Relaxed structures from a DFT study of a Si dangling bond (backed by three Si, a centre of the Pb family) near the interface of SiO2 on Si(001) (model 2)

They can include metastable forms and reference structures, such as a clean host or a free molecule. Learned potentials proposed many of the starting structures, and made any amorphous part.

A periodic cell (H11O168Si334, net moment 1 μB), relaxed in HSE06:
513
Lattice="12.1738 12.1738 0 -12.1738 12.1738 0 0.0833 -0.0539 29.9199" pbc="T T T"
H -0.072 8.163 0.075
H -0.08 20.327 0.067
Si -3.126 6.944 0.232
Si -3.132 19.11 0.233
Si -5.151 10.747 0.554
Si 7.037 10.747 0.555
Si 4.099 5.251 0.685
O -4.336 7.928 0.694
O 7.834 7.926 0.689
Si 4.103 17.427 0.685
Si -11.212 12.587 0.835
Si 0.93 12.576 0.84
O -3.576 5.572 0.957
O -3.587 17.745 0.967
Si -2.12 3.008 1.114
O 3.886 6.796 1.097
Si -1.028 7.748 1.114
Si -2.136 15.179 1.114
O 3.892 18.976 1.087
Si -1.033 19.917 1.11
Si 0.013 4.099 1.24
O 2.042 11.426 1.173
O -10.074 11.465 1.175
H 3.53 13.396 1.169
Si 4.916 13.927 1.246
Si 0.002 16.265 1.235
Si -1.266 11.636 1.287
Si 10.933 11.639 1.281
Si -7.236 13.932 1.281
O 2.986 9.098 1.912
O 2.993 21.28 1.903
Si -4.863 8.846 1.963
Si 7.313 8.844 1.961
Si -6.021 12.223 2.235
Si 6.158 12.223 2.23
Si 1.144 2.341 2.302
Si -3.439 4.59 2.258
Si 1.125 14.509 2.308
Si -3.446 16.761 2.265
Si 3.544 7.653 2.441
Si -7.44 15.931 2.386
Si 4.74 15.931 2.382
Si 3.544 19.831 2.432
Si -0.127 6.068 2.485
Si -1.181 9.648 2.489
Si -9.643 10.571 2.473
Si 2.515 10.562 2.476
Si -2.255 13.319 2.503
Si 9.933 13.318 2.497
Si -0.132 18.236 2.481
Si -1.177 21.822 2.481
Si -6.586 8.006 3.527
Si 5.59 8.007 3.528
Si -3.144 9.189 3.639
Si 9.034 9.189 3.634
Si -7.811 11.496 3.637
Si 4.36 11.496 3.626
Si 7.94 12.832 3.649
Si -5.439 16.443 3.559
Si 6.738 16.443 3.551
Si 2.96 3.001 3.692
Si 1.792 6.675 3.719
Si -4.239 12.828 3.662
Si 2.955 15.177 3.684
Si 1.792 18.85 3.709
Si -1.901 5.458 3.842
Si 0.636 10.219 3.845
Si -1.903 17.631 3.844
Si 0.643 22.396 3.832
Si -0.515 1.813 3.881
Si -0.528 13.986 3.888
Si -6.043 6.125 4.906
Si 6.13 6.127 4.911
Si -7.23 9.714 5.037
Si 4.942 9.718 5.032
Si -3.678 10.99 5.038
Si 8.496 10.993 5.029
Si -8.491 13.338 4.987
Si 3.68 13.339 4.979
Si -4.866 14.648 5.006
Si 7.312 14.648 4.999
Si 2.39 4.836 5.061
Si -2.537 7.351 5.058
Si 0.049 12.105 5.138
Si 2.391 17.01 5.053
Si -2.536 19.527 5.056
Si 0.053 24.278 5.133
Si -1.196 3.652 5.167
Si 1.222 8.427 5.183
Si -1.201 15.827 5.171
Si 1.225 20.603 5.173
Si 4.291 5.478 6.315
Si 4.291 17.65 6.31
Si -4.319 6.701 6.413
Si -0.674 7.885 6.442
Si -9.069 9.091 6.41
Si 3.106 9.093 6.412
Si -5.466 10.357 6.421
Si 6.708 10.361 6.414
Si -1.834 11.536 6.415
Si 10.341 11.538 6.407
Si -10.277 12.735 6.422
Si 1.897 12.736 6.42
Si -6.685 14.002 6.362
Si 5.489 14.002 6.354
Si -3.061 15.205 6.436
Si 9.116 15.204 6.43
Si -4.317 18.878 6.415
Si -0.67 20.062 6.436
Si 0.619 4.269 6.495
Si 0.62 16.444 6.491
Si 3.682 7.27 7.749
Si -6.077 12.185 7.746
Si 6.098 12.187 7.742
Si -7.29 15.833 7.721
Si 4.884 15.832 7.716
Si 3.682 19.441 7.747
Si 1.254 2.395 7.773
Si -3.67 4.87 7.766
Si -0.031 6.088 7.823
Si -4.893 8.526 7.776
Si 7.28 8.531 7.774
Si -1.233 9.725 7.788
Si -9.689 10.918 7.776
Si 2.485 10.92 7.776
Si -2.433 13.365 7.766
Si 9.743 13.365 7.763
Si 1.254 14.57 7.771
Si -3.672 17.046 7.769
Si -0.029 18.263 7.818
Si -1.233 21.901 7.783
Si -0.586 1.775 9.116
Si 3.07 3.035 9.116
Si 1.835 6.714 9.122
Si -6.709 7.913 9.133
Si 5.466 7.916 9.133
Si -3.063 9.116 9.128
Si 9.111 9.118 9.125
Si 0.625 10.331 9.115
Si -7.881 11.57 9.122
Si 4.294 11.571 9.12
Si -4.25 12.755 9.113
Si 7.925 12.756 9.109
Si -0.585 13.95 9.116
Si 3.071 15.209 9.114
Si -5.484 16.422 9.126
Si 6.69 16.42 9.123
Si 1.835 18.887 9.12
Si 0.624 22.504 9.113
Si -1.854 5.458 9.156
Si -1.852 17.634 9.154
Si -1.227 3.595 10.458
Si 2.445 4.872 10.452
Si -6.072 6.096 10.472
Si 6.102 6.098 10.473
Si -2.445 7.314 10.489
Si 1.229 8.534 10.504
Si -7.302 9.754 10.486
Si 4.872 9.757 10.486
Si -3.645 10.943 10.488
Si 8.529 10.944 10.486
Si 0.023 12.132 10.506
Si -8.504 13.375 10.49
Si 3.67 13.376 10.489
Si -4.883 14.561 10.462
Si 7.291 14.56 10.46
Si -1.226 15.771 10.457
Si 2.445 17.046 10.451
Si -2.445 19.489 10.487
Si 1.229 20.707 10.502
Si 0.023 24.305 10.506
Si 0.603 4.248 11.778
Si 4.276 5.48 11.809
Si -4.262 6.727 11.846
Si -0.626 7.937 11.847
Si -5.477 10.367 11.834
Si 6.698 10.368 11.833
Si -3.053 15.13 11.803
Si 9.12 15.129 11.803
Si 0.604 16.422 11.777
Si 4.276 17.653 11.808
Si -4.261 18.902 11.846
Si -0.626 20.111 11.846
Si -9.128 9.186 11.859
Si 3.047 9.187 11.86
Si -1.807 11.499 11.863
Si 10.367 11.499 11.863
Si -10.313 12.737 11.867
Si 1.861 12.737 11.867
Si -6.686 13.961 11.861
Si 5.489 13.961 11.86
Si 1.249 2.439 13.125
Si -3.67 4.818 13.077
Si -0.049 6.067 13.117
Si 3.691 7.335 13.128
Si 1.249 14.613 13.124
Si -3.67 16.992 13.077
Si -0.049 18.24 13.116
Si 3.691 19.508 13.127
Si -4.821 8.6 13.206
Si 7.353 8.601 13.206
Si -2.461 13.305 13.198
Si 9.712 13.305 13.198
Si -7.267 15.829 13.162
Si 4.907 15.828 13.162
Si -1.189 9.72 13.313
Si -9.741 10.942 13.338
Si 2.433 10.943 13.338
Si -6.139 12.122 13.255
Si 6.035 12.123 13.255
Si -1.19 21.894 13.313
Si -0.575 1.79 14.432
Si -1.9 5.417 14.446
Si 1.803 6.738 14.359
Si -0.574 13.965 14.432
Si -1.899 17.591 14.446
Si 1.803 18.912 14.359
Si 3.084 3.035 14.477
Si -6.655 7.959 14.494
Si 5.52 7.959 14.494
Si 3.084 15.209 14.478
Si -5.427 16.433 14.512
Si 6.746 16.432 14.512
Si -4.3 12.685 14.583
Si 7.874 12.685 14.583
Si -3.038 9.164 14.687
Si 9.136 9.165 14.687
Si -7.906 11.496 14.738
Si 4.268 11.496 14.738
Si 0.604 10.345 14.755
Si 0.603 22.518 14.755
Si 2.547 4.981 15.662
Si 2.546 17.154 15.662
Si -1.202 3.592 15.759
Si -5.814 6.2 15.787
Si -2.77 7.107 15.841
Si -4.773 14.607 15.834
Si 7.401 14.607 15.835
Si -1.202 15.766 15.759
Si -5.813 18.374 15.787
Si -2.77 19.282 15.84
Si -8.51 13.457 15.94
Si 3.664 13.457 15.94
Si -0.021 0.145 15.998
Si 1.16 8.343 15.954
Si -0.02 12.319 15.998
Si 1.16 20.517 15.954
Si -7.313 9.563 16.101
Si 4.861 9.564 16.101
Si -3.685 10.98 16.14
Si 8.489 10.98 16.141
O -4.301 6.652 16.405
O -4.301 18.826 16.405
Si 0.615 4.482 16.919
Si 0.614 16.656 16.919
Si 4.23 6.032 16.991
Si 4.23 18.205 16.991
Si -0.69 7.281 17.099
Si -0.69 19.455 17.099
Si -2.068 12.444 17.223
Si 10.106 12.444 17.224
Si -6.613 14.158 17.173
Si 5.561 14.158 17.174
Si -2.824 14.768 17.165
Si 9.351 14.768 17.166
Si 3.212 8.212 17.266
Si -10.382 13.098 17.324
Si 1.792 13.098 17.325
Si 3.211 20.385 17.267
Si -5.428 9.962 17.528
Si 6.745 9.963 17.529
O -0.056 5.847 17.558
O -0.056 18.021 17.559
O -6.856 15.513 18.037
O 5.317 15.513 18.037
H -10.013 11.975 18.221
H 2.161 11.976 18.222
O -6.174 13.022 18.237
O 6 13.022 18.239
Si 1.466 3.014 18.488
O -0.846 8.061 18.505
Si 1.465 15.189 18.489
O -0.846 20.236 18.505
O -3.049 3.356 18.626
O -3.052 15.529 18.626
Si 4.277 4.407 18.662
Si 4.276 16.581 18.662
O 2.996 8.492 18.875
O 2.994 20.663 18.876
O 2.901 3.615 18.995
Si -6.159 11.61 19.005
Si 6.016 11.612 19.008
O 2.9 15.789 18.996
O -2.236 10.159 19.145
O 9.938 10.16 19.146
Si -4.891 8.404 19.341
Si 7.283 8.405 19.342
O -3.339 7.861 19.415
Si -1.674 11.655 19.382
Si 10.5 11.655 19.382
O -3.34 20.035 19.414
O -5.914 7.136 19.492
O 6.259 7.137 19.491
Si -1.922 8.638 19.534
Si -1.922 20.812 19.534
O -7.641 11.365 19.619
O 4.534 11.368 19.624
O 0.498 2.958 19.785
O -0.109 11.7 19.845
O 0.498 15.133 19.786
O -0.108 23.874 19.844
O 4.886 4.941 20.059
O 4.884 17.115 20.059
O -5.11 11.701 20.24
O 7.065 11.703 20.241
Si -3.265 15.376 20.227
Si 8.911 15.377 20.228
Si 2.94 8.309 20.484
O -4.271 14.15 20.505
O 7.905 14.151 20.504
Si 2.938 20.482 20.485
Si 5.388 6.361 20.634
H -5.11 9.225 20.552
H 7.064 9.225 20.554
O -2.528 12.232 20.631
O 9.647 12.234 20.632
Si 5.387 18.534 20.635
O -9.843 12.189 20.795
O 2.33 12.188 20.799
O -1.844 2.884 20.922
O 1.446 7.89 20.936
O -1.846 15.056 20.92
O 1.446 20.062 20.939
O -3.916 4.49 20.97
O 4.076 7.255 20.982
O -1.19 8.649 20.961
Si -8.521 11.257 20.964
Si 3.653 11.257 20.968
Si -4.051 12.634 21.012
Si 8.125 12.636 21.013
O -3.918 16.663 20.969
O 4.076 19.429 20.983
O -1.19 20.822 20.961
Si -0.264 2.766 21.184
O -8.937 9.722 21.186
O 3.238 9.722 21.186
Si -11.419 12.111 21.164
Si 0.753 12.11 21.165
Si -0.267 14.939 21.184
Si 0.029 7.903 21.718
Si 0.028 20.076 21.719
O 0.188 1.325 21.752
O -0.46 6.372 21.819
O 0.186 13.499 21.752
O -0.464 18.546 21.824
O -5.856 5.983 21.914
O -5.855 18.159 21.913
O -7.63 11.694 22.229
O 4.54 11.691 22.236
O 0.115 3.855 22.294
O 0.628 10.992 22.294
O 0.109 16.028 22.295
Si -4.826 16.954 22.293
Si 7.349 16.954 22.293
O 0.631 23.165 22.293
H -4.23 12.498 22.458
H 7.944 12.502 22.459
O -5.586 15.588 22.741
O 6.592 15.585 22.741
Si -0.172 5.284 22.961
Si -0.175 17.456 22.964
O 0.124 8.636 23.167
O 0.122 20.811 23.168
O -3.924 5.214 23.573
Si 0.047 10.208 23.56
O -3.924 17.386 23.573
Si 0.048 22.383 23.559
O 1.14 5.778 23.738
O -7.194 13.732 23.729
O 4.986 13.728 23.733
O 1.14 17.946 23.737
O -1.465 10.732 23.809
O 10.711 10.738 23.807
Si -7.569 12.17 23.764
Si 4.606 12.167 23.77
O -1.368 5.296 24.028
O -1.369 17.469 24.034
Si -6.065 14.814 24.08
Si 6.112 14.813 24.082
O -9.015 11.912 24.436
O 3.16 11.918 24.445
Si -2.759 4.792 24.623
O -6.453 11.386 24.611
O 5.721 11.379 24.617
Si -2.761 16.96 24.623
O -2.632 15.349 24.749
O -2.631 3.182 24.756
O -3.968 10.622 24.799
O 8.209 10.623 24.794
O -4.848 14.039 24.832
O 7.328 14.043 24.838
O 0.976 10.495 24.859
O 0.975 22.668 24.859
O 3.221 5.225 25.034
O 5.597 6.345 24.966
O -5.856 8.872 24.977
O 6.327 8.864 24.978
Si -2.451 11.09 25.039
Si 9.725 11.094 25.037
O 3.223 17.401 25.035
O 5.602 18.52 24.963
O -6.714 15.908 25.061
O 5.459 15.91 25.057
Si 1.638 5.405 25.211
O -2.524 12.707 25.222
O 9.651 12.711 25.225
Si 1.639 17.574 25.21
Si -5.453 10.385 25.363
Si 6.727 10.379 25.362
Si -3.347 14.085 25.448
Si 4.731 5.087 25.5
Si -9.788 10.981 25.496
Si 2.384 10.982 25.5
Si 8.829 14.09 25.453
Si 4.734 17.264 25.498
O 0.961 3.985 25.64
O 0.97 16.15 25.639
Si -6.143 7.591 25.896
Si 6.031 7.587 25.9
O -8.875 9.711 25.904
O 3.301 9.715 25.905
O -2.998 5.47 26.077
O -3.005 17.628 26.081
O 1.263 6.625 26.211
O -1.867 10.192 26.245
O 10.312 10.197 26.243
O 1.257 18.791 26.21
O -9.276 14.637 26.566
O 2.901 14.616 26.571
Si 1.368 2.915 26.793
O -4.822 7.236 26.753
Si 1.374 15.082 26.793
O -4.828 19.394 26.76
O 0.44 1.564 26.854
O -7.347 7.89 26.927
O 4.83 7.896 26.932
O -10.039 11.766 26.88
O 2.129 11.759 26.888
O 0.441 13.736 26.856
O 6.659 10.543 26.989
O -5.531 10.553 26.99
O -3.409 14.381 27.032
O 8.769 14.384 27.038
O 4.731 5.136 27.115
O 4.735 17.311 27.113
H -8.57 14.8 27.197
H 3.617 14.807 27.182
Si -3.914 6.019 27.293
Si -8.459 8.985 27.297
Si 3.719 8.994 27.299
Si -3.922 18.174 27.297
O -0.164 8.508 27.514
O -0.166 20.679 27.51
Si 1.079 7.434 27.601
Si -1.053 9.879 27.591
Si 1.073 19.601 27.599
Si -1.048 22.055 27.589
Si -11.274 12.407 27.689
Si 0.894 12.404 27.694
O -4.887 16.954 27.778
O 7.297 16.974 27.776
O 2.413 8.296 27.942
O -0.174 11.209 27.876
O 2.409 20.461 27.938
O -0.163 23.382 27.875
O -6.795 15.076 28.128
O 5.42 15.076 28.1
O 1.151 3.695 28.174
O 1.161 15.866 28.172
Si -6.424 16.662 28.168
Si 5.763 16.667 28.16
O -7.761 10.018 28.34
O 4.423 10.033 28.336
O -6.738 12.445 28.303
O 5.485 12.453 28.295
Si -6.364 10.856 28.375
Si 5.829 10.857 28.373
O -3.046 6.582 28.544
O -2.885 12.328 28.533
O 9.296 12.332 28.534
O -3.053 18.736 28.548
Si -3.326 13.884 28.55
Si 8.87 13.892 28.556
O 0.903 6.283 28.743
O 0.899 18.45 28.743
O -2.174 9.79 28.78
O -2.167 21.967 28.778
Si -6.362 13.821 29.069
Si 5.851 13.834 29.06
O -10.889 12.906 29.182
O 1.269 12.902 29.19
Si 1.295 4.798 29.32
O -4.762 13.948 29.276
O 7.444 13.974 29.304
Si 1.296 16.968 29.321
O -2.322 2.657 29.427
O -2.359 14.829 29.432
Si -2.783 11.092 29.61
Si 9.405 11.096 29.611
O -6.706 17.298 29.615
O 5.469 17.289 29.611
O 2.856 4.747 29.797
O 2.855 16.921 29.804
